Relaxed structures: F-43m CdSe(110) on Fm-3m Rb2O(110)

4 cells of CdSe(110) on 3 of Rb2O(110), with [1-10] along [1-1-2]; the film is strained by −5.0% and −5.0% in the plane and +5.4% along its normal. The learned potential PET-MAD placed the film on the substrate, for up to three pairs of terminations. DFT then relaxed up to 6 Å on each side of the interface, with the rest of the substrate held and the rest of the film rigid, and the same atoms of each slab alone.

The interface (44 Cd, 24 O, 48 Rb and 44 Se atoms), relaxed in r2SCAN+rVV10:
160
Lattice="4.7417 6.7058 0 -9.4834 6.7058 0 0 0 56" pbc="T T F"
Rb 0.004 1.752 6.801
Rb -4.745 4.96 6.802
Rb -0.004 4.96 6.802
Rb -4.737 8.457 6.801
Rb 0.004 8.457 6.801
Rb -4.745 11.666 6.802
O -2.38 3.351 7.165
O 2.362 3.351 7.165
O -2.38 10.057 7.165
O -4.747 6.706 9.114
O -0.006 6.706 9.114
O 4.736 6.706 9.114
Rb -7.115 5.045 9.297
Rb -2.374 5.045 9.297
Rb 2.368 5.045 9.297
Rb -7.112 8.366 9.301
Rb -2.371 8.366 9.301
Rb 2.371 8.366 9.301
Rb 0 1.676 11.675
O -2.371 3.353 11.675
O 2.371 3.353 11.675
Rb -4.742 5.029 11.675
Rb 0 5.029 11.675
Rb -4.742 8.382 11.675
Rb 0 8.382 11.675
O -2.371 10.059 11.675
Rb -4.742 11.735 11.675
O 0 0 14.046
Rb -2.371 1.676 14.046
Rb -7.113 5.029 14.046
Rb -2.371 5.029 14.046
Rb 2.371 5.029 14.046
O -4.742 6.706 14.046
O 0 6.706 14.046
Rb -7.113 8.382 14.046
Rb -2.371 8.382 14.046
Rb 0 1.676 16.417
O -2.371 3.353 16.417
O 2.371 3.353 16.417
Rb -4.742 5.029 16.417
Rb 0 5.029 16.417
Rb -4.742 8.382 16.417
Rb 0 8.382 16.417
O -2.371 10.059 16.417
Rb -4.742 11.735 16.417
O 0 0 18.788
Rb -2.371 1.676 18.788
Rb -7.113 5.029 18.788
Rb -2.371 5.029 18.788
Rb 2.371 5.029 18.788
O -4.742 6.706 18.788
O 0 6.706 18.788
Rb -7.113 8.382 18.788
Rb -2.371 8.382 18.788
Rb 0 4.755 20.819
O -2.428 3.329 21.048
Rb 0.074 8.302 21.049
Rb -4.689 8.334 21.085
Rb -4.706 4.928 21.297
O -7.011 9.806 21.278
O -2.399 10.077 21.373
Rb -0.328 1.529 21.454
Rb -4.768 11.63 21.482
O -0.182 6.345 22.823
Rb -2.299 7.926 23.331
Rb 1.881 4.699 23.517
Rb -6.843 8.065 23.534
Rb -2.002 4.528 23.571
O 3.906 6.635 23.693
O -4.634 6.431 23.819
Rb -2.011 11.23 24.099
Rb 1.428 7.83 24.288
Cd 4.174 6.199 25.709
Cd -4.213 6.415 25.886
Se -5.385 10.202 26.006
Se -1.378 6.796 26.247
Se -3.826 3.733 26.26
Se -7.631 6.81 26.428
Cd -7.588 9.307 27.015
Cd -1.095 9.123 27.178
Se 2.629 6.888 28.094
Cd -2.474 2.793 28.291
Cd 0.089 6.205 28.327
Se 0.065 3.588 28.472
Se -4.47 7.058 28.516
Cd -4.771 9.656 28.551
Cd -6.91 6.312 28.894
Se -2.331 10.426 28.958
Cd 3.371 6.332 30.604
Se -3.269 3.62 30.708
Se -0.895 6.903 30.712
Cd 1.137 2.927 30.787
Cd -3.435 6.247 30.792
Se -5.874 10.424 30.805
Se -8.331 7.038 30.911
Cd -0.967 9.481 30.976
Cd -2.343 2.896 33.064
Se 0.145 3.651 33.063
Cd -7.085 6.248 33.064
Cd 0.028 6.248 33.064
Se -4.597 7.004 33.063
Se 2.516 7.004 33.063
Cd -4.714 9.601 33.064
Se -2.226 10.357 33.063
Cd 1.213 2.896 35.341
Se -3.411 3.651 35.34
Cd -3.528 6.248 35.341
Cd 3.584 6.248 35.341
Se -8.153 7.004 35.34
Se -1.041 7.004 35.34
Cd -1.157 9.601 35.341
Se -5.782 10.357 35.34
Cd -2.343 2.896 37.617
Se 0.145 3.651 37.616
Cd -7.085 6.248 37.617
Cd 0.028 6.248 37.617
Se -4.597 7.004 37.616
Se 2.516 7.004 37.616
Cd -4.714 9.601 37.617
Se -2.226 10.357 37.616
Cd 1.213 2.896 39.894
Se -3.411 3.651 39.893
Cd -3.528 6.248 39.894
Cd 3.584 6.248 39.894
Se -8.153 7.004 39.893
Se -1.041 7.004 39.893
Cd -1.157 9.601 39.894
Se -5.782 10.357 39.893
Cd -2.343 2.896 42.171
Se 0.145 3.651 42.17
Cd -7.085 6.248 42.171
Cd 0.028 6.248 42.171
Se -4.597 7.004 42.17
Se 2.516 7.004 42.17
Cd -4.714 9.601 42.171
Se -2.226 10.357 42.17
Cd 1.265 2.865 44.383
Cd -3.477 6.218 44.383
Cd 3.636 6.218 44.383
Cd -1.106 9.571 44.383
Se -3.358 3.618 44.492
Se -8.1 6.971 44.492
Se -0.987 6.971 44.492
Se -5.729 10.324 44.492
Se 0.141 3.655 46.617
Se -4.601 7.008 46.617
Se 2.511 7.008 46.617
Se -2.23 10.361 46.617
Cd -2.352 2.903 46.865
Cd -7.094 6.256 46.865
Cd 0.019 6.256 46.865
Cd -4.723 9.609 46.865
Cd 1.614 2.619 48.433
Cd -3.127 5.972 48.433
Cd 3.985 5.972 48.433
Cd -0.756 9.325 48.433
Se -3.251 3.545 49.229
Se -7.992 6.897 49.229
Se -0.88 6.897 49.229
Se -5.621 10.25 49.229

The strained slab of F-43m CdSe(110) alone (44 Cd and 44 Se atoms), relaxed in r2SCAN+rVV10:
88
Lattice="4.7417 6.7058 0 -9.4834 6.7058 0 0 0 38.4" pbc="T T F"
Se -3.258 3.556 7.589
Se -7.995 6.907 7.589
Se -0.889 6.906 7.588
Se -5.623 10.26 7.59
Cd 1.612 2.628 8.384
Cd -3.135 5.981 8.385
Cd 3.983 5.981 8.385
Cd -0.764 9.334 8.384
Cd -2.357 2.911 9.949
Cd 0.014 6.264 9.949
Cd -7.099 6.266 9.953
Cd -4.727 9.619 9.954
Se 0.134 3.664 10.198
Se -4.608 7.02 10.203
Se 2.505 7.017 10.2
Se -2.236 10.371 10.203
Se -3.363 3.628 12.324
Se -8.108 6.982 12.325
Se -0.992 6.98 12.324
Se -5.738 10.335 12.325
Cd 1.256 2.876 12.432
Cd -3.482 6.227 12.435
Cd 3.628 6.228 12.433
Cd -1.111 9.579 12.434
Cd -2.351 2.906 14.647
Se 0.137 3.662 14.646
Cd -7.092 6.259 14.647
Cd 0.02 6.259 14.647
Se -4.605 7.014 14.646
Se 2.508 7.014 14.646
Cd -4.722 9.612 14.647
Se -2.234 10.367 14.646
Cd 1.206 2.906 16.924
Se -3.419 3.662 16.923
Cd -3.536 6.259 16.924
Cd 3.576 6.259 16.924
Se -8.161 7.014 16.923
Se -1.048 7.014 16.923
Cd -1.165 9.612 16.924
Se -5.79 10.367 16.923
Cd -2.351 2.906 19.201
Se 0.137 3.662 19.199
Cd -7.092 6.259 19.201
Cd 0.02 6.259 19.201
Se -4.605 7.014 19.199
Se 2.508 7.014 19.199
Cd -4.722 9.612 19.201
Se -2.234 10.367 19.199
Cd 1.206 2.906 21.477
Se -3.419 3.662 21.476
Cd -3.536 6.259 21.477
Cd 3.576 6.259 21.477
Se -8.161 7.014 21.476
Se -1.048 7.014 21.476
Cd -1.165 9.612 21.477
Se -5.79 10.367 21.476
Cd -2.351 2.906 23.754
Se 0.137 3.662 23.753
Cd -7.092 6.259 23.754
Cd 0.02 6.259 23.754
Se -4.605 7.014 23.753
Se 2.508 7.014 23.753
Cd -4.722 9.612 23.754
Se -2.234 10.367 23.753
Cd 1.257 2.876 25.966
Cd -3.485 6.228 25.966
Cd 3.628 6.228 25.966
Cd -1.114 9.581 25.966
Se -3.366 3.629 26.075
Se -8.108 6.982 26.075
Se -0.995 6.982 26.075
Se -5.737 10.335 26.075
Se 0.133 3.665 28.2
Se -4.609 7.018 28.2
Se 2.503 7.018 28.2
Se -2.238 10.371 28.2
Cd -2.36 2.913 28.448
Cd -7.102 6.266 28.448
Cd 0.011 6.266 28.448
Cd -4.731 9.619 28.448
Cd 1.607 2.63 30.016
Cd -3.135 5.983 30.016
Cd 3.977 5.983 30.016
Cd -0.764 9.336 30.016
Se -3.258 3.555 30.811
Se -8 6.908 30.811
Se -0.888 6.908 30.811
Se -5.629 10.261 30.811
